Relaxed structures: Fm-3m Pd(100) on Cmce Bi2TeO6(010)

4 cells of Pd(100) on 1 of Bi2TeO6(010), with [01-1] along [100]; the film is strained by −2.5% and −2.7% in the plane and +3.8% along its normal. The learned potential PET-MAD placed the film on the substrate, for up to three pairs of terminations. DFT then relaxed up to 6 Å on each side of the interface, with the rest of the substrate held and the rest of the film rigid, and the same atoms of each slab alone.

The interface (Bi12O36Pd24Te6), relaxed in r2SCAN+rVV10:
78
Lattice="5.362 0 0 0 5.3732 0 0 0 50.4" pbc="T T F"
O 1.271 0.973 6.949
O 3.954 1.718 6.947
Bi 2.907 0.309 7.998
Bi 0.225 2.377 8.006
O 5.21 0.562 9.271
O 2.529 2.119 9.274
O 4.227 3.772 10.59
O 1.545 4.286 10.589
Te 5.325 0.004 11.08
Te 2.643 2.679 11.081
O 3.744 1.099 11.547
O 1.063 1.587 11.544
O 2.681 3.08 12.918
O 0 4.98 12.918
Bi 0 2.739 13.932
Bi 2.681 5.321 13.932
O 1.341 1.343 15.238
O 4.021 1.343 15.238
O 1.341 4.03 15.199
O 4.021 4.03 15.199
Bi 0 0.052 16.505
Bi 2.681 2.635 16.505
O 2.681 0.393 17.52
O 0 2.293 17.52
O 1.341 4.03 18.9
O 4.021 4.03 18.9
Te 2.681 0 19.341
Te 0 2.687 19.341
O 1.341 1.343 19.783
O 4.021 1.343 19.783
O 0 3.08 21.163
O 2.681 4.98 21.163
Bi 2.681 2.739 22.177
Bi 0 5.321 22.177
O 1.341 4.03 23.445
O 4.021 4.03 23.445
O 1.341 1.343 23.483
O 4.021 1.343 23.483
Bi 2.681 0.052 24.751
Bi 0 2.635 24.751
O 0 0.393 25.765
O 2.681 2.293 25.765
O 4.294 3.79 27.122
O 1.593 4.249 27.128
Te 2.712 2.69 27.588
Te 0.032 5.351 27.593
O 3.849 1.101 28.08
O 1.144 1.577 28.102
O 2.865 3.262 29.353
O 0.142 4.779 29.408
Bi 4.904 2.825 30.417
Bi 2.188 5.224 30.922
O 1.371 3.347 31.44
O 4.018 4.32 31.688
Pd 1.412 0.392 33.423
Pd 4.125 0.391 33.38
Pd 1.355 3.049 33.448
Pd 4.035 3.008 33.404
Pd 0.033 1.734 35.448
Pd 2.732 1.733 35.45
Pd 0.05 4.42 35.473
Pd 2.739 4.421 35.465
Pd 1.389 0.394 37.475
Pd 4.07 0.394 37.485
Pd 1.384 3.073 37.478
Pd 4.062 3.078 37.486
Pd 0.044 1.735 39.502
Pd 2.725 1.735 39.502
Pd 0.044 4.422 39.502
Pd 2.725 4.422 39.502
Pd 1.38 0.386 41.514
Pd 4.061 0.386 41.514
Pd 1.38 3.073 41.514
Pd 4.061 3.073 41.514
Pd 0.04 1.73 43.518
Pd 2.72 1.73 43.518
Pd 0.04 4.417 43.518
Pd 2.72 4.417 43.518

The strained slab of Fm-3m Pd(100) alone (Pd24), relaxed in r2SCAN+rVV10:
24
Lattice="5.362 0 0 0 5.3732 0 0 0 23.04" pbc="T T F"
Pd 1.389 0.348 6.489
Pd 4.07 0.352 6.489
Pd 1.385 3.034 6.489
Pd 4.066 3.038 6.489
Pd 0.046 1.693 8.488
Pd 2.727 1.693 8.488
Pd 0.045 4.379 8.488
Pd 2.726 4.379 8.488
Pd 1.385 0.349 10.501
Pd 4.066 0.35 10.501
Pd 1.386 3.036 10.501
Pd 4.067 3.036 10.501
Pd 0.044 1.692 12.52
Pd 2.725 1.692 12.52
Pd 0.044 4.378 12.52
Pd 2.725 4.378 12.52
Pd 1.38 0.342 14.533
Pd 4.061 0.342 14.533
Pd 1.38 3.029 14.533
Pd 4.061 3.029 14.533
Pd 0.04 1.686 16.537
Pd 2.721 1.686 16.537
Pd 0.04 4.373 16.537
Pd 2.721 4.373 16.537
